Relaxed point defects in AgMgGaSe3 (Cm)

Each is one defect in a periodic cell, named by the atoms that it adds and removes. Nearby atoms may have rearranged, and its site needn't be the most stable one. Unless it was free, the lattice is the bulk crystal's, which may come from another functional.

One Ag vacancy (Ag9Ga10Mg10Se30), relaxed in r2SCAN+rVV10:
59
Lattice="-5.1209 0 10.8806 6.8498 -10.1276 -0.0537 0 20.2551 0" pbc="T T T"
Ag 0.007 8.082 0.021
Ag 0.007 12.173 0.021
Se 4.421 10.128 0.249
Se 4.232 -6.081 0.307
Se 4.225 -2.02 0.302
Se 4.225 2.02 0.302
Se 4.232 6.081 0.307
Mg 3.645 -4.048 1.723
Mg 3.566 0 1.721
Mg 3.645 4.048 1.723
Mg 3.699 8.169 1.685
Mg 3.699 12.086 1.685
Se 1.034 0 2.284
Se 1.129 4.04 2.392
Se 1.174 8.106 2.405
Se 1.174 12.149 2.405
Se 1.129 16.215 2.392
Ga 0.471 -1.964 3.643
Ga 0.471 1.964 3.643
Ga 0.482 6.072 3.673
Ga 0.465 10.128 3.677
Ga 0.482 14.183 3.673
Se 4.972 -8.096 3.902
Se 4.985 -4.035 3.896
Se 4.964 0 3.87
Se 4.985 4.035 3.896
Se 4.972 8.096 3.902
Ag 4.265 10.128 5.412
Ag -2.562 4.066 5.456
Ag -2.554 8.12 5.47
Ag -2.554 12.135 5.47
Ag -2.562 16.19 5.456
Se 1.658 -2.021 5.738
Se 1.658 2.021 5.738
Se 1.654 -6.082 5.772
Se 1.654 6.082 5.772
Se 1.63 10.128 5.772
Mg 1.074 -4.038 7.176
Mg 1.121 0 7.186
Mg 1.074 4.038 7.176
Mg 1.138 8.102 7.265
Mg 1.138 12.153 7.265
Se -1.393 0 7.837
Se -1.418 8.099 7.849
Se -1.418 12.156 7.849
Se -1.443 4.036 7.853
Se -1.443 16.219 7.853
Ga -2.152 -2.002 9.126
Ga -2.152 2.002 9.126
Ga -2.094 6.077 9.117
Ga -2.094 14.178 9.117
Ga -2.048 10.128 9.187
Se 2.407 -4.096 9.356
Se 2.407 4.096 9.356
Se -4.405 10.128 9.42
Se -4.45 1.77 9.51
Se -4.45 18.485 9.51
Ag -5.09 3.912 10.816
Ag -5.09 16.343 10.816
